Relaxed structures from a DFT study of Ni(CH2CHCH2)2 adsorbed on Ni/Si-terminated NiSi(111)

They can include metastable forms and reference structures, such as a clean host or a free molecule. Learned potentials proposed many of the starting structures, and made any amorphous part.

A slab (C6H10Ni43Si48), relaxed in rev-vdW-DF2 with the first 51 atoms held:
107
Lattice="12.2077 0 0 -3.6401 9.4845 0 0 0 25" pbc="T T F"
Si 10.925 0.632 6
Si 5.643 3.794 6
Si 0.36 6.955 6
Ni 10.224 2.833 6.214
Ni 4.942 5.995 6.214
Ni -0.341 9.156 6.214
Si 5.426 0.475 6.349
Si 0.144 3.637 6.349
Si 7.069 6.798 6.349
Si 1.746 1.488 6.425
Si 8.671 4.65 6.425
Si 3.389 7.811 6.425
Ni 3.874 2.291 6.56
Ni -1.409 5.453 6.56
Ni 5.516 8.614 6.56
Si 8.455 1.331 6.774
Si 3.172 4.492 6.774
Si -2.11 7.654 6.774
Ni 6.365 2.25 7.511
Ni 1.083 5.412 7.511
Ni 8.008 8.573 7.511
Ni -0.119 1.743 7.78
Ni 6.806 4.905 7.78
Ni 1.523 8.066 7.78
Si 9.998 2.662 8.517
Si 4.716 5.824 8.517
Si -0.567 8.985 8.517
Ni 2.372 1.702 8.731
Ni 9.297 4.863 8.731
Ni 4.015 8.025 8.731
Si 6.102 0.357 8.942
Si 4.499 2.505 8.866
Si 0.82 3.518 8.942
Si -0.783 5.667 8.866
Si 7.745 6.68 8.942
Si 6.142 8.828 8.866
Ni 8.229 1.16 9.077
Ni 2.947 4.321 9.077
Ni -2.336 7.483 9.077
Si 0.603 0.2 9.291
Si 7.528 3.361 9.291
Si 2.246 6.522 9.291
Ni 10.721 1.119 10.028
Ni 5.438 4.28 10.028
Ni 0.156 7.441 10.028
Ni 4.236 0.612 10.296
Ni -1.046 3.773 10.296
Ni 5.879 6.934 10.296
Si 2.147 1.531 11.033
Si 9.072 4.692 11.033
Si 3.789 7.854 11.033
Ni 6.714 0.574 11.238
Ni 8.363 6.881 11.229
Ni 1.424 3.724 11.268
Si 8.864 1.356 11.432
Si 3.577 4.513 11.419
Si -0.124 5.551 11.432
Si -1.704 7.681 11.421
Si 5.162 2.383 11.474
Si 6.804 8.696 11.495
Ni 0.383 0.005 11.575
Ni 7.306 3.172 11.583
Ni 2.032 6.328 11.575
Si -0.337 2.213 11.773
Si 6.596 5.39 11.8
Si 1.339 8.542 11.752
Ni 9.755 3.153 12.615
Ni 4.482 6.307 12.559
Ni -0.812 9.448 12.615
Ni 3.264 2.628 12.846
Ni -2.002 5.8 12.813
Ni 4.905 8.944 12.864
Si 6.508 0.318 13.62
Si 1.206 3.393 13.636
Ni 0.463 5.657 13.622
Si 8.196 6.608 13.628
Ni 5.704 2.542 13.694
Ni 7.364 8.842 13.718
Si 0.916 0.083 13.927
Ni -0.537 1.858 13.949
Si 7.831 3.238 13.944
Ni 1.158 8.188 13.914
Si 9.474 1.23 14.028
Si 4.201 4.403 14.031
Ni 6.405 5.045 13.997
Si 2.555 6.342 13.976
Si -1.065 7.503 14.076
Si 4.136 0.963 14.262
Si -1.138 4.161 14.274
Si 5.831 7.247 14.251
Ni 0.339 6.977 15.865
C 3.742 0.724 16.117
C -1.596 4.402 16.123
H 9.585 4.808 16.132
H 2.645 0.672 16.233
H 1.199 4.429 16.284
H 10.56 3.405 16.599
H 4.089 1.608 16.682
C 0.756 8.968 16.672
H 1.852 8.985 16.674
C 0.702 5.171 16.913
C -0.672 5.282 16.915
C 0.119 8.101 17.557
H 1.3 5.569 17.735
H -1.146 5.856 17.717
H -0.942 8.25 17.779
H 0.69 7.558 18.314

A slab (C6H10Ni43Si48), relaxed in rev-vdW-DF2 with the first 51 atoms held:
107
Lattice="12.2077 0 0 -3.6401 9.4845 0 0 0 25" pbc="T T F"
Si 10.925 0.632 6
Si 5.643 3.794 6
Si 0.36 6.955 6
Ni 10.224 2.833 6.214
Ni 4.942 5.995 6.214
Ni -0.341 9.156 6.214
Si 5.426 0.475 6.349
Si 0.144 3.637 6.349
Si 7.069 6.798 6.349
Si 1.746 1.488 6.425
Si 8.671 4.65 6.425
Si 3.389 7.811 6.425
Ni 3.874 2.291 6.56
Ni -1.409 5.453 6.56
Ni 5.516 8.614 6.56
Si 8.455 1.331 6.774
Si 3.172 4.492 6.774
Si -2.11 7.654 6.774
Ni 6.365 2.25 7.511
Ni 1.083 5.412 7.511
Ni 8.008 8.573 7.511
Ni -0.119 1.743 7.78
Ni 6.806 4.905 7.78
Ni 1.523 8.066 7.78
Si 9.998 2.662 8.517
Si 4.716 5.824 8.517
Si -0.567 8.985 8.517
Ni 2.372 1.702 8.731
Ni 9.297 4.863 8.731
Ni 4.015 8.025 8.731
Si 6.102 0.357 8.942
Si 4.499 2.505 8.866
Si 0.82 3.518 8.942
Si -0.783 5.667 8.866
Si 7.745 6.68 8.942
Si 6.142 8.828 8.866
Ni 8.229 1.16 9.077
Ni 2.947 4.321 9.077
Ni -2.336 7.483 9.077
Si 0.603 0.2 9.291
Si 7.528 3.361 9.291
Si 2.246 6.522 9.291
Ni 10.721 1.119 10.028
Ni 5.438 4.28 10.028
Ni 0.156 7.441 10.028
Ni 4.236 0.612 10.296
Ni -1.046 3.773 10.296
Ni 5.879 6.934 10.296
Si 2.147 1.531 11.033
Si 9.072 4.692 11.033
Si 3.789 7.854 11.033
Ni 1.437 3.72 11.23
Ni 8.357 6.898 11.239
Ni 6.707 0.561 11.265
Si 8.858 1.349 11.421
Si 5.161 2.389 11.435
Si 3.578 4.521 11.418
Si -1.7 7.679 11.433
Si -0.12 5.535 11.494
Si 6.805 8.706 11.476
Ni 0.382 0.01 11.583
Ni 7.315 3.171 11.587
Ni 2.025 6.331 11.575
Si 6.626 5.383 11.735
Si -0.329 2.227 11.8
Si 1.306 8.539 11.774
Ni 9.765 3.141 12.56
Ni 4.473 6.288 12.614
Ni -0.813 9.476 12.62
Ni 3.28 2.636 12.811
Ni 4.91 8.941 12.847
Ni -2.018 5.78 12.863
Si 6.496 0.238 13.636
Ni 5.746 2.505 13.629
Si 1.274 3.442 13.63
Si 8.153 6.63 13.629
Ni 0.444 5.681 13.717
Ni 7.339 8.851 13.699
Si 0.897 0.064 13.944
Ni 6.456 5.008 13.886
Si 2.564 6.422 13.924
Si 9.483 1.231 14.031
Ni -0.521 1.878 13.995
Si 7.845 3.172 14
Si -1.089 7.55 14.026
Ni 1.105 8.187 13.95
Si 4.215 4.357 14.052
Si -1.089 4.082 14.246
Si 4.153 1.004 14.273
Si 5.786 7.243 14.278
Ni 5.586 3.827 15.837
C 3.719 1.23 16.128
H 2.674 1.583 16.154
C 5.475 7.125 16.169
H 6.513 1.308 16.371
H 4.77 7.931 16.443
H 3.728 0.231 16.602
H 6.449 7.375 16.623
H 3.882 5.705 16.718
C 4.972 5.817 16.715
C 4.61 2.158 16.902
C 5.987 2.064 16.958
C 5.709 4.981 17.541
H 4.096 2.759 17.66
H 6.766 5.205 17.724
H 6.546 2.49 17.794
H 5.215 4.375 18.303

A slab (C6H10Ni43Si48), relaxed in rev-vdW-DF2 with the first 51 atoms held:
107
Lattice="12.2077 0 0 -3.6401 9.4845 0 0 0 25" pbc="T T F"
Si 10.925 0.632 6
Si 5.643 3.794 6
Si 0.36 6.955 6
Ni 10.224 2.833 6.214
Ni 4.942 5.995 6.214
Ni -0.341 9.156 6.214
Si 5.426 0.475 6.349
Si 0.144 3.637 6.349
Si 7.069 6.798 6.349
Si 1.746 1.488 6.425
Si 8.671 4.65 6.425
Si 3.389 7.811 6.425
Ni 3.874 2.291 6.56
Ni -1.409 5.453 6.56
Ni 5.516 8.614 6.56
Si 8.455 1.331 6.774
Si 3.172 4.492 6.774
Si -2.11 7.654 6.774
Ni 6.365 2.25 7.511
Ni 1.083 5.412 7.511
Ni 8.008 8.573 7.511
Ni -0.119 1.743 7.78
Ni 6.806 4.905 7.78
Ni 1.523 8.066 7.78
Si 9.998 2.662 8.517
Si 4.716 5.824 8.517
Si -0.567 8.985 8.517
Ni 2.372 1.702 8.731
Ni 9.297 4.863 8.731
Ni 4.015 8.025 8.731
Si 6.102 0.357 8.942
Si 4.499 2.505 8.866
Si 0.82 3.518 8.942
Si -0.783 5.667 8.866
Si 7.745 6.68 8.942
Si 6.142 8.828 8.866
Ni 8.229 1.16 9.077
Ni 2.947 4.321 9.077
Ni -2.336 7.483 9.077
Si 0.603 0.2 9.291
Si 7.528 3.361 9.291
Si 2.246 6.522 9.291
Ni 10.721 1.119 10.028
Ni 5.438 4.28 10.028
Ni 0.156 7.441 10.028
Ni 4.236 0.612 10.296
Ni -1.046 3.773 10.296
Ni 5.879 6.934 10.296
Si 2.147 1.531 11.033
Si 9.072 4.692 11.033
Si 3.789 7.854 11.033
Ni 1.437 3.72 11.23
Ni 8.359 6.9 11.236
Ni 6.707 0.562 11.268
Si 8.858 1.349 11.422
Si 5.16 2.39 11.429
Si 3.578 4.52 11.421
Si -1.699 7.68 11.433
Si -0.119 5.535 11.494
Si 6.806 8.705 11.477
Ni 0.382 0.01 11.583
Ni 7.317 3.173 11.589
Ni 2.026 6.33 11.575
Si 6.629 5.384 11.729
Si -0.33 2.228 11.8
Si 1.305 8.538 11.774
Ni 9.762 3.141 12.564
Ni 4.473 6.286 12.614
Ni -0.813 9.476 12.622
Ni 3.281 2.634 12.811
Ni 4.912 8.938 12.848
Ni -2.017 5.78 12.862
Si 6.497 0.23 13.636
Ni 5.75 2.494 13.616
Si 1.274 3.44 13.629
Si 8.156 6.633 13.626
Ni 0.447 5.679 13.717
Ni 7.339 8.851 13.701
Si 0.897 0.065 13.946
Ni 6.462 5.008 13.877
Si 2.567 6.419 13.927
Si 9.482 1.229 14.03
Ni -0.522 1.878 13.995
Si 7.84 3.164 14.015
Si -1.088 7.549 14.026
Ni 1.106 8.184 13.952
Si 4.225 4.35 14.054
Si -1.088 4.083 14.246
Si 4.155 1.004 14.274
Si 5.787 7.237 14.279
Ni 5.638 3.802 15.815
C 3.73 1.247 16.131
H 2.693 1.621 16.157
C 5.472 7.116 16.17
H 6.526 1.272 16.359
H 4.736 7.897 16.434
H 3.722 0.252 16.612
H 6.433 7.408 16.625
C 5.02 5.794 16.727
H 3.934 5.654 16.767
C 6.019 2.043 16.945
C 4.643 2.164 16.895
C 5.806 4.967 17.515
H 4.145 2.777 17.654
H 6.865 5.21 17.657
H 6.591 2.458 17.777
H 5.355 4.346 18.291

A slab (C6H10Ni43Si48), relaxed in rev-vdW-DF2 with the first 51 atoms held:
107
Lattice="12.2077 0 0 -3.6401 9.4845 0 0 0 25" pbc="T T F"
Si 10.925 0.632 6
Si 5.643 3.794 6
Si 0.36 6.955 6
Ni 10.224 2.833 6.214
Ni 4.942 5.995 6.214
Ni -0.341 9.156 6.214
Si 5.426 0.475 6.349
Si 0.144 3.637 6.349
Si 7.069 6.798 6.349
Si 1.746 1.488 6.425
Si 8.671 4.65 6.425
Si 3.389 7.811 6.425
Ni 3.874 2.291 6.56
Ni -1.409 5.453 6.56
Ni 5.516 8.614 6.56
Si 8.455 1.331 6.774
Si 3.172 4.492 6.774
Si -2.11 7.654 6.774
Ni 6.365 2.25 7.511
Ni 1.083 5.412 7.511
Ni 8.008 8.573 7.511
Ni -0.119 1.743 7.78
Ni 6.806 4.905 7.78
Ni 1.523 8.066 7.78
Si 9.998 2.662 8.517
Si 4.716 5.824 8.517
Si -0.567 8.985 8.517
Ni 2.372 1.702 8.731
Ni 9.297 4.863 8.731
Ni 4.015 8.025 8.731
Si 6.102 0.357 8.942
Si 4.499 2.505 8.866
Si 0.82 3.518 8.942
Si -0.783 5.667 8.866
Si 7.745 6.68 8.942
Si 6.142 8.828 8.866
Ni 8.229 1.16 9.077
Ni 2.947 4.321 9.077
Ni -2.336 7.483 9.077
Si 0.603 0.2 9.291
Si 7.528 3.361 9.291
Si 2.246 6.522 9.291
Ni 10.721 1.119 10.028
Ni 5.438 4.28 10.028
Ni 0.156 7.441 10.028
Ni 4.236 0.612 10.296
Ni -1.046 3.773 10.296
Ni 5.879 6.934 10.296
Si 2.147 1.531 11.033
Si 9.072 4.692 11.033
Si 3.789 7.854 11.033
Ni 1.433 3.715 11.244
Ni 8.386 6.902 11.202
Ni 6.7 0.566 11.277
Si 8.849 1.348 11.376
Si 5.154 2.39 11.415
Si -1.676 7.722 11.414
Si 3.571 4.514 11.45
Si -0.1 5.544 11.465
Ni 2.032 6.315 11.545
Si 6.815 8.697 11.454
Ni 0.394 0.01 11.561
Ni 7.326 3.178 11.565
Si 6.626 5.398 11.764
Si 1.297 8.528 11.791
Si -0.32 2.22 11.882
Ni 9.792 3.144 12.545
Ni 2.836 0.026 12.641
Ni 4.462 6.264 12.692
Ni 3.281 2.619 12.845
Ni -1.988 5.812 12.786
Ni 4.93 8.909 12.848
Si 6.515 0.239 13.64
Ni 5.797 2.499 13.557
Si 1.274 3.585 13.627
Si 8.218 6.641 13.581
Ni 0.476 5.774 13.717
Ni 7.368 8.844 13.66
Si 2.553 6.686 13.833
Si 0.908 0.063 13.916
Si 9.437 1.24 13.914
Si 7.88 3.207 13.948
Ni 6.507 5.028 13.939
Si -1.119 7.571 14.023
Ni 1.036 8.307 13.999
Si 4.356 4.261 14.105
Ni -0.645 1.962 14.201
Si -1.13 4.231 14.175
Si 5.881 7.224 14.296
Si 4.202 1.085 14.394
Ni 1.857 1.875 14.974
C 3.741 4.121 15.923
H 2.981 4.894 16.121
C 10.795 1.66 16.177
C 4.183 1.603 16.261
C 3.186 2.747 16.257
H 10.484 0.631 16.379
H 10.046 2.421 16.413
C -0.057 1.978 16.46
H -2.983 9.443 16.543
C 0.987 1.003 16.613
H 5.21 1.875 16.573
H 4.622 4.357 16.555
H 0.167 3.018 16.728
H 3.838 0.758 16.876
H 2.612 2.818 17.196
H 1.706 1.157 17.42

A slab (C6H10Ni43Si48), relaxed in rev-vdW-DF2 with the first 51 atoms held:
107
Lattice="12.2077 0 0 -3.6401 9.4845 0 0 0 25" pbc="T T F"
Si 10.925 0.632 6
Si 5.643 3.794 6
Si 0.36 6.955 6
Ni 10.224 2.833 6.214
Ni 4.942 5.995 6.214
Ni -0.341 9.156 6.214
Si 5.426 0.475 6.349
Si 0.144 3.637 6.349
Si 7.069 6.798 6.349
Si 1.746 1.488 6.425
Si 8.671 4.65 6.425
Si 3.389 7.811 6.425
Ni 3.874 2.291 6.56
Ni -1.409 5.453 6.56
Ni 5.516 8.614 6.56
Si 8.455 1.331 6.774
Si 3.172 4.492 6.774
Si -2.11 7.654 6.774
Ni 6.365 2.25 7.511
Ni 1.083 5.412 7.511
Ni 8.008 8.573 7.511
Ni -0.119 1.743 7.78
Ni 6.806 4.905 7.78
Ni 1.523 8.066 7.78
Si 9.998 2.662 8.517
Si 4.716 5.824 8.517
Si -0.567 8.985 8.517
Ni 2.372 1.702 8.731
Ni 9.297 4.863 8.731
Ni 4.015 8.025 8.731
Si 6.102 0.357 8.942
Si 4.499 2.505 8.866
Si 0.82 3.518 8.942
Si -0.783 5.667 8.866
Si 7.745 6.68 8.942
Si 6.142 8.828 8.866
Ni 8.229 1.16 9.077
Ni 2.947 4.321 9.077
Ni -2.336 7.483 9.077
Si 0.603 0.2 9.291
Si 7.528 3.361 9.291
Si 2.246 6.522 9.291
Ni 10.721 1.119 10.028
Ni 5.438 4.28 10.028
Ni 0.156 7.441 10.028
Ni 4.236 0.612 10.296
Ni -1.046 3.773 10.296
Ni 5.879 6.934 10.296
Si 2.147 1.531 11.033
Si 9.072 4.692 11.033
Si 3.789 7.854 11.033
Ni 6.711 0.556 11.243
Ni 1.432 3.726 11.249
Ni 8.345 6.898 11.254
Si 8.859 1.325 11.408
Si 5.176 2.377 11.442
Si 3.577 4.494 11.41
Si -0.124 5.543 11.434
Si -1.714 7.709 11.428
Si 6.825 8.703 11.484
Ni 0.398 0.017 11.597
Ni 7.324 3.157 11.559
Ni 2.033 6.325 11.553
Si -0.326 2.223 11.785
Si 6.632 5.371 11.777
Si 1.312 8.537 11.793
Ni 9.761 3.121 12.53
Ni 4.496 6.286 12.517
Ni -0.823 9.479 12.722
Ni 3.305 2.597 12.831
Ni -2.025 5.745 12.834
Ni 4.922 8.923 12.841
Si 6.533 0.29 13.63
Ni 5.776 2.538 13.612
Si 1.276 3.346 13.634
Ni 0.533 5.604 13.61
Ni 7.359 8.846 13.717
Si 7.885 3.237 13.936
Si 2.623 6.396 13.917
Si -0.941 7.387 13.856
Si 0.851 0.135 14.024
Si 9.453 1.22 14.02
Ni -0.585 1.889 13.964
Si 4.24 4.376 13.995
Ni 6.433 4.996 13.954
Ni 1.173 8.19 14.006
Si 8.352 6.596 14.136
Si 5.92 7.185 14.109
Si -1.071 4.089 14.204
Si 4.234 1.003 14.364
Ni -1.235 8.832 15.473
H 1.586 1.889 16.095
H 9.134 5.358 16.121
C 8.737 6.386 16.058
C 4.272 1.462 16.241
H 4.171 2.558 16.34
H -0.742 6.245 16.429
H 7.746 6.409 16.538
H 5.267 1.176 16.611
C 1.85 1.027 16.713
C -2.56 7.35 16.704
C -1.186 7.168 16.814
C 3.179 0.726 16.943
H -3.037 8.149 17.277
H 1.062 0.676 17.381
H -0.615 7.65 17.606
H 3.454 0.095 17.791
